Relaxed structures: R-3m KLaO2(0001) on P42/mnm SnO2(100)

8 cells of KLaO2(0001) on 6 of SnO2(100), with [1-100] along [001]; the film is strained by −0.1% and −3.8% in the plane and +1.4% along its normal. The learned potential PET-MAD placed the film on the substrate, for up to three pairs of terminations. DFT then relaxed up to 6 Å on each side of the interface, with the rest of the substrate held and the rest of the film rigid, and the same atoms of each slab alone.

The interface (24 K, 24 La, 144 O and 48 Sn atoms), relaxed in r2SCAN+rVV10:
240
Lattice="6.4097 0 0 0 14.2559 0 0 0 53.76" pbc="T T F"
O 3.204 1.725 7.176
O 6.409 1.725 7.176
O 3.204 6.477 7.176
O 6.409 6.477 7.176
O 3.204 11.229 7.176
O 6.409 11.229 7.176
Sn 1.601 2.321 8.211
Sn 4.806 2.321 8.211
Sn 1.601 7.073 8.211
Sn 4.806 7.073 8.211
Sn 1.601 11.825 8.211
Sn 4.806 11.825 8.211
O 0 3.425 9.07
O 3.205 3.425 9.07
O 0 8.177 9.07
O 3.205 8.177 9.07
O 0 12.929 9.07
O 3.205 12.929 9.07
O 1.601 0.973 9.728
O 4.806 0.973 9.728
O 1.601 5.725 9.728
O 4.806 5.725 9.728
O 1.601 10.477 9.728
O 4.806 10.477 9.728
Sn 3.203 0.005 10.613
Sn 6.408 0.005 10.613
Sn 3.203 4.757 10.613
Sn 6.408 4.757 10.613
Sn 3.203 9.509 10.613
Sn 6.408 9.509 10.613
O 1.601 3.822 11.52
O 4.806 3.822 11.52
O 1.601 8.574 11.52
O 4.806 8.574 11.52
O 1.601 13.326 11.52
O 4.806 13.326 11.52
O 0 1.451 12.072
O 3.205 1.451 12.072
O 0 6.203 12.072
O 3.205 6.203 12.072
O 0 10.955 12.072
O 3.205 10.955 12.072
Sn 1.602 2.376 12.985
Sn 4.807 2.376 12.985
Sn 1.602 7.128 12.985
Sn 4.807 7.128 12.985
Sn 1.602 11.88 12.985
Sn 4.807 11.88 12.985
O 0 3.299 13.908
O 3.205 3.299 13.908
O 0 8.052 13.908
O 3.205 8.052 13.908
O 0 12.803 13.908
O 3.205 12.803 13.908
O 1.602 0.923 14.437
O 4.807 0.923 14.437
O 1.602 5.676 14.437
O 4.807 5.676 14.437
O 1.602 10.427 14.437
O 4.807 10.427 14.437
Sn 0 0 15.361
Sn 3.205 0 15.361
Sn 0 4.752 15.361
Sn 3.205 4.752 15.361
Sn 0 9.504 15.361
Sn 3.205 9.504 15.361
O 1.602 3.828 16.284
O 4.807 3.828 16.284
O 1.602 8.58 16.284
O 4.807 8.58 16.284
O 1.602 13.332 16.284
O 4.807 13.332 16.284
O 0 1.452 16.813
O 3.205 1.452 16.813
O 0 6.204 16.813
O 3.205 6.204 16.813
O 0 10.956 16.813
O 3.205 10.956 16.813
Sn 1.602 2.376 17.736
Sn 4.807 2.376 17.736
Sn 1.602 7.128 17.736
Sn 4.807 7.128 17.736
Sn 1.602 11.88 17.736
Sn 4.807 11.88 17.736
O 0 3.299 18.66
O 3.205 3.299 18.66
O 0 8.052 18.66
O 3.205 8.052 18.66
O 0 12.803 18.66
O 3.205 12.803 18.66
O 1.602 0.923 19.189
O 4.807 0.923 19.189
O 1.602 5.676 19.189
O 4.807 5.676 19.189
O 1.602 10.427 19.189
O 4.807 10.427 19.189
Sn 0 0 20.113
Sn 3.205 0 20.113
Sn 0 4.752 20.113
Sn 3.205 4.752 20.113
Sn 0 9.504 20.113
Sn 3.205 9.504 20.113
O 1.604 3.837 21.05
O 4.806 3.837 21.051
O 1.604 8.59 21.053
O 4.806 8.589 21.052
O 1.604 13.339 21.053
O 4.806 13.339 21.053
O 3.205 1.449 21.578
O 6.409 1.434 21.596
O 0.001 6.188 21.599
O 3.205 6.202 21.583
O 0.001 10.935 21.6
O 3.205 10.95 21.583
Sn 1.608 2.376 22.481
Sn 4.801 2.376 22.481
Sn 1.609 7.133 22.486
Sn 4.801 7.131 22.485
Sn 1.61 11.878 22.486
Sn 4.801 11.877 22.486
O 3.205 3.33 23.43
O 6.409 3.318 23.402
O -0.001 8.069 23.414
O 3.207 8.081 23.447
O 0 12.816 23.409
O 3.206 12.83 23.44
O 1.619 1.036 24.028
O 4.79 1.039 24.034
O 1.618 5.797 24.038
O 4.791 5.797 24.039
O 1.621 10.544 24.045
O 4.791 10.539 24.043
Sn -0.001 4.724 24.827
Sn 0.003 9.475 24.84
Sn 0.001 14.227 24.827
Sn 3.202 4.685 24.929
Sn 3.204 14.191 24.936
Sn 3.206 9.436 24.951
O 1.56 4.143 25.986
O 4.845 4.151 25.988
O 1.557 8.909 26.017
O 4.858 8.928 26.031
O 1.558 13.67 26.004
O 4.851 13.663 26.002
K 6.332 7.462 28.209
K 6.339 0.172 28.333
K 6.353 3.761 28.293
K 6.319 10.944 28.279
O 1.04 2.003 30.03
O 1.042 5.592 29.995
O 1.03 9.163 30.006
O 1.03 12.698 30.033
O 4.479 7.374 30.146
O 4.477 0.232 30.198
O 4.475 3.789 30.181
O 4.481 10.937 30.166
La 2.275 0.234 31.112
La 2.275 3.803 31.094
La 2.273 7.367 31.073
La 2.274 10.927 31.099
La 5.46 5.589 31.349
La 5.458 2.02 31.394
La 5.456 9.145 31.373
La 5.455 12.706 31.404
O 3.264 5.591 32.437
O 3.262 9.143 32.448
O 3.257 2.021 32.463
O 0.185 3.811 32.549
O 0.185 7.365 32.541
O 3.259 12.704 32.469
O 0.184 0.235 32.569
O 0.182 10.921 32.562
K 4.401 0.237 34.375
K 1.196 2.019 34.375
K 4.401 3.801 34.375
K 1.196 5.583 34.375
K 4.401 7.365 34.375
K 1.196 9.147 34.375
K 4.401 10.929 34.375
K 1.196 12.711 34.375
O 2.255 0.237 36.268
O 5.46 2.019 36.268
O 2.255 3.801 36.268
O 5.46 5.583 36.268
O 2.255 7.365 36.268
O 5.46 9.147 36.268
O 2.255 10.929 36.268
O 5.46 12.711 36.268
La 0.128 0.237 37.501
La 3.333 2.019 37.501
La 0.128 3.801 37.501
La 3.333 5.582 37.501
La 0.128 7.364 37.501
La 3.333 9.146 37.501
La 0.128 10.928 37.501
La 3.333 12.71 37.501
O 4.41 0.236 38.734
O 1.205 2.018 38.734
O 4.41 3.8 38.734
O 1.205 5.582 38.734
O 4.41 7.364 38.734
O 1.205 9.146 38.734
O 4.41 10.928 38.734
O 1.205 12.71 38.734
K 2.265 0.237 40.627
K 5.469 2.019 40.627
K 2.265 3.801 40.627
K 5.469 5.583 40.627
K 2.265 7.365 40.627
K 5.469 9.147 40.627
K 2.265 10.929 40.627
K 5.469 12.711 40.627
O 0.075 0.235 42.456
O 3.4 2.016 42.536
O 0.075 3.799 42.456
O 3.4 5.58 42.536
O 0.075 7.363 42.456
O 3.4 9.144 42.536
O 0.075 10.927 42.456
O 3.4 12.708 42.536
La 1.218 2.017 43.614
La 1.218 5.58 43.614
La 1.218 9.144 43.614
La 1.218 12.708 43.614
La 4.397 0.235 43.882
La 4.397 3.799 43.882
La 4.397 7.363 43.882
La 4.397 10.927 43.882
O 2.219 0.234 44.848
O 2.219 3.798 44.848
O 2.219 7.362 44.848
O 2.219 10.926 44.848
O 5.621 2.017 45.028
O 5.621 5.581 45.028
O 5.621 9.145 45.028
O 5.621 12.709 45.028
K 0.355 0.236 46.613
K 0.355 3.8 46.613
K 0.355 7.364 46.613
K 0.355 10.928 46.613

The strained slab of R-3m KLaO2(0001) alone (24 K, 24 La and 48 O atoms), relaxed in r2SCAN+rVV10:
96
Lattice="6.4097 0 0 0 14.2559 0 0 0 32" pbc="T T F"
K 6.304 0.239 6.919
K 6.304 3.803 6.919
K 6.304 7.367 6.919
K 6.304 10.931 6.919
O 1.019 2.022 8.428
O 1.019 5.585 8.428
O 1.019 9.149 8.428
O 1.019 12.713 8.428
O 4.464 0.239 8.638
O 4.464 3.803 8.638
O 4.464 7.367 8.638
O 4.464 10.931 8.638
La 2.275 0.24 9.6
La 2.275 3.804 9.6
La 2.275 7.368 9.6
La 2.275 10.931 9.6
La 5.452 2.022 9.897
La 5.452 5.586 9.897
La 5.452 9.149 9.897
La 5.452 12.713 9.897
O 3.261 2.021 10.934
O 3.261 5.585 10.934
O 3.261 9.149 10.934
O 3.261 12.713 10.934
O 0.209 0.239 11.027
O 0.209 3.803 11.027
O 0.209 7.367 11.027
O 0.209 10.931 11.027
K 4.409 0.239 12.875
K 1.204 2.021 12.875
K 4.409 3.803 12.875
K 1.204 5.585 12.875
K 4.409 7.367 12.875
K 1.204 9.149 12.875
K 4.409 10.93 12.875
K 1.204 12.713 12.875
O 2.263 0.239 14.768
O 5.468 2.021 14.768
O 2.263 3.803 14.768
O 5.468 5.585 14.768
O 2.263 7.367 14.768
O 5.468 9.149 14.768
O 2.263 10.931 14.768
O 5.468 12.713 14.768
La 0.136 0.238 16.001
La 3.341 2.02 16.001
La 0.136 3.802 16.001
La 3.341 5.584 16.001
La 0.136 7.366 16.001
La 3.341 9.148 16.001
La 0.136 10.93 16.001
La 3.341 12.712 16.001
O 4.418 0.238 17.234
O 1.213 2.02 17.234
O 4.418 3.802 17.234
O 1.213 5.584 17.234
O 4.418 7.366 17.234
O 1.213 9.148 17.234
O 4.418 10.93 17.234
O 1.213 12.712 17.234
K 2.272 0.239 19.127
K 5.477 2.021 19.127
K 2.272 3.803 19.127
K 5.477 5.585 19.127
K 2.272 7.367 19.127
K 5.477 9.149 19.127
K 2.272 10.93 19.127
K 5.477 12.713 19.127
O 0.083 0.237 20.956
O 3.408 2.018 21.037
O 0.083 3.801 20.956
O 3.408 5.582 21.037
O 0.083 7.365 20.956
O 3.408 9.146 21.037
O 0.083 10.929 20.956
O 3.408 12.71 21.037
La 1.226 2.018 22.115
La 1.226 5.582 22.115
La 1.226 9.146 22.115
La 1.226 12.71 22.115
La 4.404 0.237 22.382
La 4.404 3.801 22.382
La 4.404 7.365 22.382
La 4.404 10.929 22.382
O 2.227 0.235 23.348
O 2.227 3.799 23.348
O 2.227 7.363 23.348
O 2.227 10.927 23.348
O 5.629 2.019 23.528
O 5.629 5.583 23.528
O 5.629 9.147 23.528
O 5.629 12.711 23.528
K 0.363 0.238 25.113
K 0.363 3.802 25.113
K 0.363 7.366 25.113
K 0.363 10.93 25.113
